Relaxed surfaces of YCu2Ni3 (P6/mmm)

Miller indices refer to the conventional cell with roughly a = 4.9 Å, c = 4.0 Å. A slab's termination, or an adsorbate's site, needn't be the most stable one. Unless it was free, the lattice is the bulk crystal's, which may come from another functional.

A (11-21) slab with H added as an adsorbate (20 Cu, 1 H, 30 Ni and 10 Y atoms), relaxed in r2SCAN with the first 35 atoms held:
61
Lattice="6.2834 0 0 -1.0542 12.5226 0 0 0 25.7042" pbc="T T F"
Ni -0.907 12.385 6.706
Cu -0.469 10.129 7.348
Cu 1.355 12.123 7.344
Cu 0.054 3.991 7.403
Cu 1.831 5.892 7.415
Ni 1.155 1.763 7.532
Ni 3.594 11.197 7.538
Y 4.494 1.649 7.559
Ni 4.149 5.012 7.562
Ni 0.592 7.939 7.564
Y 3.992 7.886 7.619
Ni 2.234 3.764 8.417
Ni 1.678 9.964 8.416
Cu 2.464 1.628 9.52
Ni 0.277 2.697 9.502
Cu 4.358 3.677 9.524
Ni 3.122 5.77 9.537
Cu 1.931 7.864 9.534
Ni -0.263 8.918 9.527
Cu 3.817 9.928 9.536
Y -0.496 12.01 9.479
Ni 2.577 12.023 9.495
Y 0.036 5.741 9.597
Ni 4.646 1.51 10.531
Ni 4.108 7.771 10.574
Ni 2.719 0.395 11.585
Cu 0.544 1.442 11.566
Y 2.446 3.528 11.602
Ni 5.588 3.528 11.602
Cu 4.348 5.615 11.638
Ni 2.173 6.661 11.619
Cu -0.006 7.714 11.637
Y 1.919 9.789 11.602
Ni 5.061 9.789 11.602
Cu 3.844 11.865 11.568
Ni -0.271 11.808 12.623
Ni 0.244 5.545 12.676
Y 4.854 1.305 13.604
Ni 1.766 1.283 13.666
Cu 0.517 3.38 13.686
Ni 4.595 4.354 13.699
Cu 2.424 5.442 13.716
Ni 1.259 7.557 13.715
Y 4.33 7.578 13.718
Cu 0.026 9.653 13.655
Ni 4.107 10.673 13.675
Cu 1.903 11.711 13.668
Ni 2.645 3.293 14.771
Ni 2.175 9.614 14.778
Ni 0.741 2.031 15.637
Y -0.152 11.686 15.586
Ni 3.247 11.651 15.631
Ni 3.73 5.242 15.73
Y 0.343 5.414 15.653
Ni 0.242 8.425 15.662
Cu 3.049 1.168 15.793
Cu 4.83 3.02 15.783
Cu 4.306 9.456 15.85
Cu 2.475 7.448 15.85
Ni 4.757 7.224 16.52
H 4.574 5.713 17.038

A (11-21) slab with H added as an adsorbate (20 Cu, 1 H, 30 Ni and 10 Y atoms), relaxed in r2SCAN with the first 35 atoms held:
61
Lattice="6.2834 0 0 -1.0542 12.5226 0 0 0 25.7042" pbc="T T F"
Ni -0.907 12.385 6.706
Cu -0.469 10.129 7.348
Cu 1.355 12.123 7.344
Cu 0.054 3.991 7.403
Cu 1.831 5.892 7.415
Ni 1.155 1.763 7.532
Ni 3.594 11.197 7.538
Y 4.494 1.649 7.559
Ni 4.149 5.012 7.562
Ni 0.592 7.939 7.564
Y 3.992 7.886 7.619
Ni 2.234 3.764 8.417
Ni 1.678 9.964 8.416
Cu 2.464 1.628 9.52
Ni 0.277 2.697 9.502
Cu 4.358 3.677 9.524
Ni 3.122 5.77 9.537
Cu 1.931 7.864 9.534
Ni -0.263 8.918 9.527
Cu 3.817 9.928 9.536
Y -0.496 12.01 9.479
Ni 2.577 12.023 9.495
Y 0.036 5.741 9.597
Ni 4.646 1.51 10.531
Ni 4.108 7.771 10.574
Ni 2.719 0.395 11.585
Cu 0.544 1.442 11.566
Y 2.446 3.528 11.602
Ni 5.588 3.528 11.602
Cu 4.348 5.615 11.638
Ni 2.173 6.661 11.619
Cu -0.006 7.714 11.637
Y 1.919 9.789 11.602
Ni 5.061 9.789 11.602
Cu 3.844 11.865 11.568
Ni -0.267 11.805 12.621
Ni 0.24 5.548 12.673
Y 4.856 1.313 13.607
Ni 1.766 1.284 13.666
Cu 0.524 3.384 13.682
Ni 4.603 4.366 13.714
Cu 2.422 5.424 13.679
Ni 1.27 7.554 13.72
Y 4.323 7.573 13.722
Cu 0.03 9.651 13.668
Ni 4.112 10.677 13.674
Cu 1.907 11.712 13.667
Ni 2.658 3.288 14.764
Ni 2.184 9.61 14.784
Ni 0.741 2.048 15.638
Y 0.37 5.422 15.635
Y -0.146 11.707 15.578
Ni 3.247 11.65 15.633
Ni 3.681 5.281 15.708
Ni 0.244 8.397 15.665
Cu 3.059 1.174 15.792
Cu 4.832 3.066 15.796
Cu 4.334 9.477 15.84
Cu 2.46 7.469 15.906
Ni 4.744 7.225 16.488
H 3.422 6.305 16.967

A (11-21) slab with H added as an adsorbate (20 Cu, 1 H, 30 Ni and 10 Y atoms), relaxed in r2SCAN with the first 35 atoms held:
61
Lattice="6.2834 0 0 -1.0542 12.5226 0 0 0 25.7042" pbc="T T F"
Ni -0.907 12.385 6.706
Cu -0.469 10.129 7.348
Cu 1.355 12.123 7.344
Cu 0.054 3.991 7.403
Cu 1.831 5.892 7.415
Ni 1.155 1.763 7.532
Ni 3.594 11.197 7.538
Y 4.494 1.649 7.559
Ni 4.149 5.012 7.562
Ni 0.592 7.939 7.564
Y 3.992 7.886 7.619
Ni 2.234 3.764 8.417
Ni 1.678 9.964 8.416
Cu 2.464 1.628 9.52
Ni 0.277 2.697 9.502
Cu 4.358 3.677 9.524
Ni 3.122 5.77 9.537
Cu 1.931 7.864 9.534
Ni -0.263 8.918 9.527
Cu 3.817 9.928 9.536
Y -0.496 12.01 9.479
Ni 2.577 12.023 9.495
Y 0.036 5.741 9.597
Ni 4.646 1.51 10.531
Ni 4.108 7.771 10.574
Ni 2.719 0.395 11.585
Cu 0.544 1.442 11.566
Y 2.446 3.528 11.602
Ni 5.588 3.528 11.602
Cu 4.348 5.615 11.638
Ni 2.173 6.661 11.619
Cu -0.006 7.714 11.637
Y 1.919 9.789 11.602
Ni 5.061 9.789 11.602
Cu 3.844 11.865 11.568
Ni -0.275 11.806 12.634
Ni 0.242 5.553 12.671
Y 4.854 1.333 13.621
Cu 0.563 3.383 13.629
Ni 1.733 1.271 13.698
Ni 4.63 4.352 13.708
Cu 2.417 5.42 13.687
Ni 1.255 7.547 13.711
Y 4.338 7.556 13.732
Cu 0.014 9.647 13.672
Ni 4.093 10.659 13.68
Cu 1.902 11.716 13.671
Ni 2.696 3.277 14.757
Ni 2.148 9.605 14.79
Ni 3.223 11.629 15.641
Y -0.179 11.705 15.576
Ni 0.743 2.181 15.673
Y 0.39 5.313 15.688
Ni 3.717 5.308 15.66
Ni 0.233 8.37 15.663
Cu 3.027 1.148 15.775
Cu 4.777 3.085 15.908
Cu 2.466 7.443 15.863
Cu 4.296 9.443 15.858
Ni 4.739 7.184 16.496
H -0.076 3.042 16.783

A (11-21) slab with N added as an adsorbate (20 Cu, 1 N, 30 Ni and 10 Y atoms), relaxed in r2SCAN with the first 35 atoms held:
61
Lattice="6.2834 0 0 -1.0542 12.5226 0 0 0 25.7042" pbc="T T F"
Ni -0.907 12.385 6.706
Cu -0.469 10.129 7.348
Cu 1.355 12.123 7.344
Cu 0.054 3.991 7.403
Cu 1.831 5.892 7.415
Ni 1.155 1.763 7.532
Ni 3.594 11.197 7.538
Y 4.494 1.649 7.559
Ni 4.149 5.012 7.562
Ni 0.592 7.939 7.564
Y 3.992 7.886 7.619
Ni 2.234 3.764 8.417
Ni 1.678 9.964 8.416
Cu 2.464 1.628 9.52
Ni 0.277 2.697 9.502
Cu 4.358 3.677 9.524
Ni 3.122 5.77 9.537
Cu 1.931 7.864 9.534
Ni -0.263 8.918 9.527
Cu 3.817 9.928 9.536
Y -0.496 12.01 9.479
Ni 2.577 12.023 9.495
Y 0.036 5.741 9.597
Ni 4.646 1.51 10.531
Ni 4.108 7.771 10.574
Ni 2.719 0.395 11.585
Cu 0.544 1.442 11.566
Y 2.446 3.528 11.602
Ni 5.588 3.528 11.602
Cu 4.348 5.615 11.638
Ni 2.173 6.661 11.619
Cu -0.006 7.714 11.637
Y 1.919 9.789 11.602
Ni 5.061 9.789 11.602
Cu 3.844 11.865 11.568
Ni -0.267 11.808 12.622
Ni 0.248 5.543 12.673
Y 4.798 1.347 13.549
Ni 1.799 1.293 13.649
Cu 0.531 3.364 13.663
Ni 4.61 4.352 13.717
Cu 2.434 5.451 13.701
Ni 1.249 7.564 13.709
Y 4.343 7.583 13.726
Cu 0.027 9.674 13.687
Ni 4.09 10.642 13.662
Cu 1.896 11.696 13.686
Ni 2.599 3.328 14.809
Ni 2.159 9.632 14.828
Ni 0.641 1.921 15.606
Y 0.38 5.366 15.643
Y -0.172 11.73 15.624
Ni 3.384 11.805 15.599
Ni 3.75 5.259 15.701
Ni 0.246 8.381 15.67
N 5.344 0.93 15.833
Cu 3.014 1.219 15.806
Cu 4.761 2.993 15.838
Cu 2.477 7.43 15.842
Cu 4.304 9.475 15.852
Ni 4.74 7.198 16.477

A (10-10) slab (6 Cu, 9 Ni and 3 Y atoms), relaxed in r2SCAN with the first 10 atoms held:
18
Lattice="3.9203 0 0 0 4.9105 0 0 0 26.6403" pbc="T T F"
Cu 0 2.455 6.467
Ni 1.96 1.28 7.253
Ni 1.96 3.631 7.253
Cu 0 0 7.551
Ni 1.96 0 9.246
Y 0 2.455 9.197
Cu 0 0 10.653
Ni 1.96 1.228 11.361
Ni 1.96 3.683 11.361
Cu 0 2.455 12.07
Y 0 0 13.466
Ni 1.96 2.455 13.484
Cu 0 2.455 14.885
Ni 1.96 1.247 15.646
Ni 1.96 3.663 15.646
Cu 0 0 16.313
Ni 1.96 0 17.67
Y 0 2.455 17.656

A (10-10) slab with H added as an adsorbate (12 Cu, 1 H, 18 Ni and 6 Y atoms), relaxed in r2SCAN with the first 20 atoms held:
37
Lattice="3.9203 4.9105 0 -3.9203 4.9105 0 0 0 26.6403" pbc="T T F"
Cu 0 2.455 6.467
Cu 0 7.366 6.467
Ni -1.96 3.631 7.253
Ni 1.96 3.631 7.253
Ni -1.96 6.19 7.253
Ni 1.96 6.19 7.253
Cu 0 0 7.551
Cu 0 4.911 7.551
Y 0 2.455 9.197
Ni -1.96 4.911 9.246
Ni 1.96 4.911 9.246
Y 0 7.366 9.197
Cu 0 0 10.653
Cu 0 4.911 10.653
Ni -1.96 3.683 11.361
Ni 1.96 3.683 11.361
Ni -1.96 6.138 11.361
Ni 1.96 6.138 11.361
Cu 0 2.455 12.07
Cu 0 7.366 12.07
Ni -1.96 2.46 13.478
Ni 1.96 2.46 13.497
Y 0.001 4.907 13.464
Y -0.001 9.817 13.465
Cu 0.008 2.451 14.893
Cu -0.008 7.36 14.893
Ni -1.96 6.129 15.646
Ni 1.961 6.112 15.555
Ni -1.96 3.628 15.654
Ni 1.961 3.631 15.747
Cu 0.003 4.871 16.305
Cu -0.002 9.782 16.308
Y -0.087 2.397 17.673
Ni -1.958 4.907 17.662
Ni 1.96 5.102 17.699
Y 0.086 7.306 17.672
H 1.962 6.304 18.753

A (10-10) slab with H added as an adsorbate (12 Cu, 1 H, 18 Ni and 6 Y atoms), relaxed in r2SCAN with the first 18 atoms held:
37
Lattice="3.9203 4.9105 0 -3.9203 4.9105 0 0 0 26.6403" pbc="T T F"
Y 0 2.455 6.474
Ni -1.96 4.911 6.461
Ni 1.96 4.911 6.461
Y 0 7.366 6.474
Cu 0 0 7.814
Cu 0 4.911 7.814
Ni -1.96 3.664 8.486
Ni 1.96 3.664 8.486
Ni -1.96 6.157 8.486
Ni 1.96 6.157 8.486
Cu 0 2.455 9.247
Cu 0 7.366 9.247
Y 0 0 10.653
Ni -1.96 2.455 10.653
Ni 1.96 2.455 10.653
Y 0 4.911 10.653
Cu 0 2.455 12.07
Cu 0 7.366 12.07
Ni -1.96 3.686 12.761
Ni 1.96 3.685 12.759
Ni -1.96 6.136 12.76
Ni 1.96 6.136 12.761
Cu 0 0.001 13.477
Cu 0 4.911 13.478
Y -0.002 2.456 14.928
Ni -1.96 4.9 14.891
Ni 1.96 4.921 14.89
Y 0.004 7.367 14.927
Cu -3.919 4.91 16.528
Cu 0.001 4.913 16.528
Ni 1.961 3.627 16.863
Ni -1.959 3.656 16.929
Ni -1.96 6.195 16.862
Ni 1.962 6.168 16.927
Cu 0.011 2.457 17.675
Cu -0.009 7.365 17.671
H -1.926 2.453 18.078

A (10-10) slab with H added as an adsorbate (12 Cu, 1 H, 18 Ni and 6 Y atoms), relaxed in r2SCAN with the first 20 atoms held:
37
Lattice="3.9203 4.9105 0 -3.9203 4.9105 0 0 0 26.6403" pbc="T T F"
Cu 0 2.455 6.467
Cu 0 7.366 6.467
Ni -1.96 3.631 7.253
Ni 1.96 3.631 7.253
Ni -1.96 6.19 7.253
Ni 1.96 6.19 7.253
Cu 0 0 7.551
Cu 0 4.911 7.551
Y 0 2.455 9.197
Ni -1.96 4.911 9.246
Ni 1.96 4.911 9.246
Y 0 7.366 9.197
Cu 0 0 10.653
Cu 0 4.911 10.653
Ni -1.96 3.683 11.361
Ni 1.96 3.683 11.361
Ni -1.96 6.138 11.361
Ni 1.96 6.138 11.361
Cu 0 2.455 12.07
Cu 0 7.366 12.07
Y -3.906 4.911 13.426
Ni 1.96 2.467 13.486
Y 0.007 4.911 13.51
Ni 1.96 7.354 13.486
Cu 0.002 2.42 14.898
Cu 0.002 7.401 14.898
Ni -1.921 3.665 15.644
Ni -1.921 6.156 15.644
Ni 1.929 3.656 15.659
Ni 1.929 6.165 15.659
Cu 3.909 4.911 16.178
Cu -0.016 4.911 16.434
Y 0.109 2.325 17.688
Ni -2.087 4.911 17.701
Ni 2.011 4.911 17.665
Y 0.109 7.496 17.688
H -2.992 4.911 18.942

A (10-10) slab with N added as an adsorbate (12 Cu, 1 N, 18 Ni and 6 Y atoms), relaxed in r2SCAN with the first 20 atoms held:
37
Lattice="3.9203 4.9105 0 -3.9203 4.9105 0 0 0 26.6403" pbc="T T F"
Cu 0 2.455 6.467
Cu 0 7.366 6.467
Ni -1.96 3.631 7.253
Ni 1.96 3.631 7.253
Ni -1.96 6.19 7.253
Ni 1.96 6.19 7.253
Cu 0 0 7.551
Cu 0 4.911 7.551
Y 0 2.455 9.197
Ni -1.96 4.911 9.246
Ni 1.96 4.911 9.246
Y 0 7.366 9.197
Cu 0 0 10.653
Cu 0 4.911 10.653
Ni -1.96 3.683 11.361
Ni 1.96 3.683 11.361
Ni -1.96 6.138 11.361
Ni 1.96 6.138 11.361
Cu 0 2.455 12.07
Cu 0 7.366 12.07
Y 0 4.911 13.374
Y 0 0.001 13.532
Ni -1.96 2.456 13.5
Ni 1.96 2.456 13.5
Cu 0 2.528 14.898
Cu 0 7.295 14.898
Ni -2.031 3.671 15.656
Ni 2.031 3.671 15.656
Ni -2.031 6.153 15.656
Ni 2.031 6.153 15.656
Cu 0 4.912 16.048
Cu 0 0.002 16.544
Y 0 2.579 17.692
Ni -1.748 4.913 17.724
Ni 1.748 4.913 17.724
Y 0 7.247 17.691
N 0 4.914 18.27

A (10-10) slab with N added as an adsorbate (12 Cu, 1 N, 18 Ni and 6 Y atoms), relaxed in r2SCAN with the first 20 atoms held:
37
Lattice="3.9203 4.9105 0 -3.9203 4.9105 0 0 0 26.6403" pbc="T T F"
Cu 0 2.455 6.467
Cu 0 7.366 6.467
Ni -1.96 3.631 7.253
Ni 1.96 3.631 7.253
Ni -1.96 6.19 7.253
Ni 1.96 6.19 7.253
Cu 0 0 7.551
Cu 0 4.911 7.551
Y 0 2.455 9.197
Ni -1.96 4.911 9.246
Ni 1.96 4.911 9.246
Y 0 7.366 9.197
Cu 0 0 10.653
Cu 0 4.911 10.653
Ni -1.96 3.683 11.361
Ni 1.96 3.683 11.361
Ni -1.96 6.138 11.361
Ni 1.96 6.138 11.361
Cu 0 2.455 12.07
Cu 0 7.366 12.07
Y -3.91 4.91 13.47
Y -0.01 4.91 13.47
Ni -1.96 7.342 13.486
Ni 1.96 7.341 13.49
Cu -0.002 2.462 14.932
Cu 0.002 7.372 14.932
Ni 1.96 3.687 15.609
Ni -1.96 6.121 15.561
Ni 1.96 6.147 15.626
Ni -1.96 3.66 15.651
Cu -0.004 4.885 16.3
Cu 0.004 9.795 16.3
Ni 1.96 5.018 17.631
Ni -1.96 5.023 17.691
Y 0.105 2.447 17.817
Y -0.105 7.357 17.817
N -1.96 6.543 18.584

A (20-21) slab with H added as an adsorbate (20 Cu, 1 H, 30 Ni and 10 Y atoms), relaxed in r2SCAN with the first 33 atoms held:
61
Lattice="9.2513 0 0 -2.6064 9.4688 0 0 0 24.6454" pbc="T T F"
Y 0.259 0.071 6.736
Cu 3.241 3.405 7.038
Cu 1.988 8.229 7
Ni 6.269 0.474 7.443
Ni 1.024 2.67 7.423
Ni 5.516 2.741 7.449
Ni 4.821 5.197 7.441
Ni 4.305 7.534 7.434
Ni -0.327 7.711 7.428
Cu 7.884 2.293 7.588
Cu 6.641 6.804 7.587
Y 2.159 5.705 8.314
Y 3.463 0.94 8.367
Cu 6.751 4.408 8.637
Cu 5.311 9.099 8.937
Ni 0.324 1.374 9.234
Ni -0.282 3.733 9.207
Ni 4.348 3.747 9.23
Ni -0.945 6.119 9.205
Ni -1.631 8.449 9.231
Ni 2.999 8.461 9.199
Cu 2.017 3.111 9.534
Cu 0.694 7.825 9.56
Y 6.669 1.897 10.101
Y 5.376 6.512 10.103
Cu 0.729 5.297 10.711
Cu 2.004 0.548 10.785
Ni 3.677 2.285 11.079
Ni 3.029 4.654 11.073
Ni 7.654 4.654 11.073
Ni 2.381 7.022 11.067
Ni 1.726 9.388 11.073
Ni 6.351 9.388 11.073
Cu 5.33 4.01 11.432
Cu 4.051 8.76 11.368
Y 0.676 2.802 12.036
Y -0.612 7.408 12.045
Cu 5.373 1.487 12.563
Cu 4.037 6.209 12.611
Ni 7.705 0.872 12.903
Ni 1.711 5.563 12.912
Ni 6.334 5.577 12.937
Ni 5.74 7.942 12.914
Ni 3.074 0.853 12.955
Ni 6.98 3.185 12.972
Cu 0.756 0.221 13.203
Cu -0.699 4.899 13.505
Y 3.893 3.604 13.816
Y 2.6 8.39 13.801
Cu -0.581 2.493 14.546
Cu -1.831 7.001 14.564
Ni 6.369 1.528 14.73
Ni 1.761 1.775 14.717
Ni 1.233 4.108 14.698
Ni 0.539 6.572 14.687
Ni 5.028 6.648 14.723
Ni -0.229 8.822 14.694
Cu 2.813 5.905 15.098
Cu 4.042 1.057 15.2
Y 5.793 9.238 15.407
H 5.649 0.639 15.828

A (20-21) slab with H added as an adsorbate (20 Cu, 1 H, 30 Ni and 10 Y atoms), relaxed in r2SCAN with the first 33 atoms held:
61
Lattice="9.2513 0 0 -2.6064 9.4688 0 0 0 24.6454" pbc="T T F"
Y 0.259 0.071 6.736
Cu 3.241 3.405 7.038
Cu 1.988 8.229 7
Ni 6.269 0.474 7.443
Ni 1.024 2.67 7.423
Ni 5.516 2.741 7.449
Ni 4.821 5.197 7.441
Ni 4.305 7.534 7.434
Ni -0.327 7.711 7.428
Cu 7.884 2.293 7.588
Cu 6.641 6.804 7.587
Y 2.159 5.705 8.314
Y 3.463 0.94 8.367
Cu 6.751 4.408 8.637
Cu 5.311 9.099 8.937
Ni 0.324 1.374 9.234
Ni -0.282 3.733 9.207
Ni 4.348 3.747 9.23
Ni -0.945 6.119 9.205
Ni -1.631 8.449 9.231
Ni 2.999 8.461 9.199
Cu 2.017 3.111 9.534
Cu 0.694 7.825 9.56
Y 6.669 1.897 10.101
Y 5.376 6.512 10.103
Cu 0.729 5.297 10.711
Cu 2.004 0.548 10.785
Ni 3.677 2.285 11.079
Ni 3.029 4.654 11.073
Ni 7.654 4.654 11.073
Ni 2.381 7.022 11.067
Ni 1.726 9.388 11.073
Ni 6.351 9.388 11.073
Cu 5.326 4.003 11.443
Cu 4.053 8.765 11.362
Y 0.671 2.79 12.046
Y -0.614 7.412 12.038
Cu 5.368 1.489 12.582
Cu 4.04 6.189 12.611
Ni 7.701 0.862 12.927
Ni 1.712 5.56 12.916
Ni 6.339 5.572 12.936
Ni 5.733 7.927 12.908
Ni 3.056 0.854 12.95
Ni 7.012 3.19 12.952
Cu 0.753 0.203 13.195
Cu -0.683 4.914 13.478
Y 3.876 3.592 13.836
Y 2.597 8.37 13.774
Cu -0.609 2.516 14.602
Cu -1.82 7 14.554
Ni 6.369 1.583 14.719
Ni 1.217 4.129 14.736
Ni 0.547 6.569 14.682
Ni 5.04 6.628 14.719
Ni -0.209 8.821 14.676
Ni 1.726 1.744 14.751
Cu 4.06 1.064 15.147
Cu 2.819 5.91 15.096
Y 5.811 9.216 15.392
H 0.868 2.793 15.67

A (20-21) slab with N added as an adsorbate (20 Cu, 1 N, 30 Ni and 10 Y atoms), relaxed in r2SCAN with the first 33 atoms held:
61
Lattice="9.2513 0 0 -2.6064 9.4688 0 0 0 24.6454" pbc="T T F"
Y 0.259 0.071 6.736
Cu 3.241 3.405 7.038
Cu 1.988 8.229 7
Ni 6.269 0.474 7.443
Ni 1.024 2.67 7.423
Ni 5.516 2.741 7.449
Ni 4.821 5.197 7.441
Ni 4.305 7.534 7.434
Ni -0.327 7.711 7.428
Cu 7.884 2.293 7.588
Cu 6.641 6.804 7.587
Y 2.159 5.705 8.314
Y 3.463 0.94 8.367
Cu 6.751 4.408 8.637
Cu 5.311 9.099 8.937
Ni 0.324 1.374 9.234
Ni -0.282 3.733 9.207
Ni 4.348 3.747 9.23
Ni -0.945 6.119 9.205
Ni -1.631 8.449 9.231
Ni 2.999 8.461 9.199
Cu 2.017 3.111 9.534
Cu 0.694 7.825 9.56
Y 6.669 1.897 10.101
Y 5.376 6.512 10.103
Cu 0.729 5.297 10.711
Cu 2.004 0.548 10.785
Ni 3.677 2.285 11.079
Ni 3.029 4.654 11.073
Ni 7.654 4.654 11.073
Ni 2.381 7.022 11.067
Ni 1.726 9.388 11.073
Ni 6.351 9.388 11.073
Cu 5.328 3.999 11.437
Cu 4.047 8.754 11.375
Y 0.707 2.782 12.047
Y -0.614 7.441 12.051
Cu 4.068 6.216 12.538
Cu 5.335 1.505 12.6
Ni 7.656 0.848 12.933
Ni 3.019 0.865 12.935
Ni 7.029 3.186 12.926
Ni 1.733 5.573 12.934
Ni 6.382 5.566 12.89
Ni 5.76 7.916 12.88
Cu 0.672 0.214 13.341
Cu -0.672 4.891 13.507
Y 2.565 8.375 13.827
Y 3.894 3.702 13.854
Cu -0.549 2.477 14.545
Cu -1.844 7.067 14.531
Ni 5.067 6.494 14.642
Ni 6.377 1.723 14.71
Ni 1.791 1.841 14.705
Ni 1.262 4.166 14.745
Ni 0.487 6.585 14.684
Ni -0.191 8.872 14.722
Cu 4.08 1.161 15.108
Cu 2.733 6.028 15.281
N 3.916 7.535 15.516
Y 5.447 9.134 15.524

A (20-21) slab with N added as an adsorbate (20 Cu, 1 N, 30 Ni and 10 Y atoms), relaxed in r2SCAN with the first 33 atoms held:
61
Lattice="9.2513 0 0 -2.6064 9.4688 0 0 0 24.6454" pbc="T T F"
Y 0.259 0.071 6.736
Cu 3.241 3.405 7.038
Cu 1.988 8.229 7
Ni 6.269 0.474 7.443
Ni 1.024 2.67 7.423
Ni 5.516 2.741 7.449
Ni 4.821 5.197 7.441
Ni 4.305 7.534 7.434
Ni -0.327 7.711 7.428
Cu 7.884 2.293 7.588
Cu 6.641 6.804 7.587
Y 2.159 5.705 8.314
Y 3.463 0.94 8.367
Cu 6.751 4.408 8.637
Cu 5.311 9.099 8.937
Ni 0.324 1.374 9.234
Ni -0.282 3.733 9.207
Ni 4.348 3.747 9.23
Ni -0.945 6.119 9.205
Ni -1.631 8.449 9.231
Ni 2.999 8.461 9.199
Cu 2.017 3.111 9.534
Cu 0.694 7.825 9.56
Y 6.669 1.897 10.101
Y 5.376 6.512 10.103
Cu 0.729 5.297 10.711
Cu 2.004 0.548 10.785
Ni 3.677 2.285 11.079
Ni 3.029 4.654 11.073
Ni 7.654 4.654 11.073
Ni 2.381 7.022 11.067
Ni 1.726 9.388 11.073
Ni 6.351 9.388 11.073
Cu 5.333 3.967 11.398
Cu 4.056 8.754 11.389
Y 0.692 2.818 12.03
Y -0.629 7.405 12.09
Cu 5.381 1.481 12.612
Cu 4.026 6.25 12.557
Ni 3.098 0.872 12.921
Ni 7.028 3.157 12.935
Ni 6.279 5.51 12.879
Ni 5.786 7.908 12.942
Ni 7.716 0.802 12.972
Ni 1.686 5.623 12.952
Cu 0.804 0.267 13.15
Cu -0.681 4.882 13.453
Y 3.909 3.71 13.818
Y 2.637 8.386 13.846
Cu -0.54 2.447 14.565
Cu 7.218 6.581 14.65
Ni 6.456 1.622 14.734
Ni 1.796 1.867 14.664
Ni 1.194 4.141 14.7
Ni 4.886 6.585 14.693
Ni -0.146 9.054 14.807
Ni 0.4 6.594 14.858
Cu 4.147 1.234 15.079
Cu 2.693 5.926 15.179
Y 6.251 9.038 15.464
N -0.871 7.675 15.571

A (20-21) slab (20 Cu, 30 Ni and 10 Y atoms), relaxed in r2SCAN with the first 33 atoms held:
60
Lattice="9.2513 0 0 -2.6064 9.4688 0 0 0 24.6454" pbc="T T F"
Y 0.259 0.071 6.736
Cu 3.241 3.405 7.038
Cu 1.988 8.229 7
Ni 6.269 0.474 7.443
Ni 1.024 2.67 7.423
Ni 5.516 2.741 7.449
Ni 4.821 5.197 7.441
Ni 4.305 7.534 7.434
Ni -0.327 7.711 7.428
Cu 7.884 2.293 7.588
Cu 6.641 6.804 7.587
Y 2.159 5.705 8.314
Y 3.463 0.94 8.367
Cu 6.751 4.408 8.637
Cu 5.311 9.099 8.937
Ni 0.324 1.374 9.234
Ni -0.282 3.733 9.207
Ni 4.348 3.747 9.23
Ni -0.945 6.119 9.205
Ni -1.631 8.449 9.231
Ni 2.999 8.461 9.199
Cu 2.017 3.111 9.534
Cu 0.694 7.825 9.56
Y 6.669 1.897 10.101
Y 5.376 6.512 10.103
Cu 0.729 5.297 10.711
Cu 2.004 0.548 10.785
Ni 3.677 2.285 11.079
Ni 3.029 4.654 11.073
Ni 7.654 4.654 11.073
Ni 2.381 7.022 11.067
Ni 1.726 9.388 11.073
Ni 6.351 9.388 11.073
Cu 5.328 4.01 11.435
Cu 4.054 8.759 11.362
Y 0.684 2.794 12.043
Y -0.612 7.41 12.044
Cu 5.366 1.484 12.581
Cu 4.043 6.198 12.607
Ni 3.061 0.846 12.943
Ni 7.691 0.857 12.916
Ni 7.004 3.189 12.94
Ni 1.712 5.56 12.915
Ni 6.342 5.575 12.938
Ni 5.735 7.935 12.913
Cu 0.748 0.208 13.209
Cu -0.692 4.9 13.507
Y 3.896 3.604 13.828
Y 2.596 8.369 13.775
Cu -0.581 2.502 14.556
Cu -1.825 7.018 14.556
Ni 6.383 1.595 14.716
Ni 1.754 1.775 14.708
Ni 1.237 4.111 14.705
Ni 0.543 6.57 14.693
Ni 5.034 6.636 14.718
Ni -0.209 8.835 14.702
Cu 4.069 1.08 15.146
Cu 2.817 5.905 15.108
Y 5.797 9.236 15.412
